Relaxed structures from a DFT study of gaseous IrCp(PF3); name: (cyclopentadienyl)(trifluorophosphine)iridium

They can include metastable forms and fragments. An ion may have rearranged or come apart. Learned potentials proposed many of the starting structures.

The neutral form of IrCp(PF3) (5 C, 3 F, 5 H, 1 Ir and 1 P atoms, triplet), relaxed in ωB97X-D3(BJ):
15
pbc="F F F"
Ir -0.707 -0.566 -0.015
C 0.696 1.108 0.644
C 0.258 0.387 1.794
C 0.712 -0.968 1.669
C 1.45 -1.07 0.442
C 1.432 0.207 -0.192
H 0.508 2.161 0.44
H -0.317 0.798 2.624
H 0.574 -1.762 2.402
H 1.941 -1.964 0.061
H 1.9 0.456 -1.144
F -2.048 -0.822 -2.962
P -1.83 0.096 -1.71
F -3.309 0.598 -1.579
F -1.26 1.341 -2.473

The cation of IrCp(PF3) (5 C, 3 F, 5 H, 1 Ir and 1 P atoms, charge +1, doublet), relaxed in ωB97X-D3(BJ):
15
pbc="F F F"
Ir -0.663 -0.667 -0.047
C 1.521 -1.034 0.36
C 1.252 0.241 -0.223
C 0.42 0.998 0.721
C 0.194 0.171 1.861
C 0.801 -1.099 1.595
H 2.107 -1.836 -0.09
H 1.659 0.622 -1.16
H 0.103 2.034 0.6
H -0.395 0.434 2.74
H 0.756 -1.968 2.253
F -1.752 -0.461 -3.099
P -1.712 0.277 -1.748
F -3.195 0.663 -1.594
F -1.096 1.627 -2.169

The anion of IrCp(PF3) (5 C, 3 F, 5 H, 1 Ir and 1 P atoms, charge -1, doublet), relaxed in ωB97X-D3(BJ):
15
pbc="F F F"
Ir -0.718 -0.151 -0.08
C 0.471 0.751 1.691
C 0.403 -0.673 1.856
C 1.104 -1.308 0.783
C 1.542 -0.272 -0.101
C 1.158 0.996 0.463
H 0.078 1.501 2.376
H -0.074 -1.19 2.691
H 1.264 -2.379 0.658
H 2.109 -0.414 -1.02
H 1.384 1.975 0.04
F -1.502 -0.503 -3.215
P -1.831 0.181 -1.788
F -3.402 -0.147 -1.872
F -1.986 1.633 -2.48
